Relaxed crystal structures

BaZnO2 (I-42d), no spin, relaxed in r2SCAN+U:
{"group": "I-42d", "cell": {"a": 5.912, "c": 7.2}, "sites": [["Ba", "4a", 0, 0, 0], ["Zn", "4b", 0, 0, 0.5], ["O", "8d", 0.3352, 0.25, 0.125]]}
